Relaxed structures: amorphous Zr64Ta36 oxide

A learned potential made each cell by melting and quenching, and DFT then relaxed it at 0 K.

A cell of the glass, with its volume free (O70Ta12Zr20), relaxed in r2SCAN+rVV10:
102
Lattice="10.8568 0 0 0 10.8568 0 0 0 10.8568" pbc="T T T"
Zr 2.999 6.893 0.001
O 5.837 0.429 0.248
O 3.638 10.035 0.154
O 8.371 4.579 0.351
O 8.555 0.149 0.648
O 4.936 2.805 0.917
Ta 8.588 8.99 0.949
O 0.325 4.827 1.084
O 10.28 7.967 1.123
O 7.668 2.452 1.434
O 6.143 5.057 1.369
Ta 9.792 1.622 1.63
O 3.586 5.817 1.575
O 2.713 8.113 1.635
O 0.252 0.369 1.708
O 7.729 7.117 1.653
Zr 2.08 10.115 1.676
Ta 6.803 0.69 1.924
O 3.164 0.989 1.941
O 6.938 9.624 2.027
Zr 4.397 4.096 2.4
O 2.302 3.77 2.505
Zr 7.804 4.915 2.611
O 10.371 3 2.723
O 9.046 8.959 2.905
Ta 0.75 4.564 3.004
O 9.768 5.873 2.957
O 5.205 7.861 3.02
O 8.457 0.996 3.156
O 1.364 6.438 3.152
O 0.856 9.122 3.228
Ta 3.511 7.225 3.255
O 5.738 0.923 3.396
Ta 10.509 7.625 3.403
O 3.208 9.763 3.532
O 6.289 3.694 3.594
Zr 7.138 8.167 3.582
O 4.167 5.521 4.001
Zr 3.709 0.908 4.08
O 7.005 6.175 4.131
O 3.982 2.9 4.189
O 8.667 4.143 4.368
Zr 7.825 2.247 4.771
O 8.983 7.603 4.827
O 1.749 0.624 4.929
O 0.743 4.342 4.936
Zr 1.882 9.341 5.142
O 3.22 7.679 5.151
O 0.475 7.659 5.265
O 6.559 9.154 5.274
Zr 5.06 4.241 5.363
O 9.56 1.991 5.62
Zr 8.132 5.53 5.734
O 4.269 0.255 5.919
O 10.787 9.895 6.015
O 6.856 1.321 6.228
Zr 0.282 1.073 6.283
O 6.923 4.082 6.26
Ta 9.895 8.232 6.525
O 9.912 5.75 6.694
Ta 0.617 4.658 6.785
O 4.363 2.992 6.872
O 4.688 5.595 6.874
O 1.151 2.817 7.107
O 1.954 5.826 7.077
O 7.959 7.364 7.068
Ta 6.916 8.966 7.066
O 2.386 9.053 7.208
Zr 5.246 1.181 7.344
O 8.725 9.699 7.325
Zr 3.505 7.192 7.412
O 1.603 0.514 7.902
O 5.435 8.183 7.942
O 0.002 7.925 8.093
O 10.138 1.097 8.29
O 6.598 10.452 8.415
Zr 4.363 4.17 8.567
O 4.122 0.043 8.842
O 10.855 4.171 8.783
Ta 2.387 10.036 9.01
Zr 8.582 0.257 9.102
O 3.469 5.844 9.15
Zr 0.948 2.172 9.174
O 5.255 2.368 9.24
O 3.403 8.31 9.242
O 7.868 2.037 9.466
O 6.134 4.872 9.514
O 2.812 3 9.573
O 9.231 6.481 9.939
Ta 10.72 7.82 10.004
Zr 5.28 9.301 9.958
O 9.503 9.386 10.017
O 1.018 6.329 10.195
O 1.845 0.706 10.362
O 7.221 8.549 10.416
O 1.308 9.063 10.383
Ta 10.158 4.774 10.463
Zr 6.71 3.157 10.578
Zr 3.858 1.373 10.761
O 10.355 2.594 10.828
Zr 6.846 6.418 10.765
O 5.084 7.392 10.805
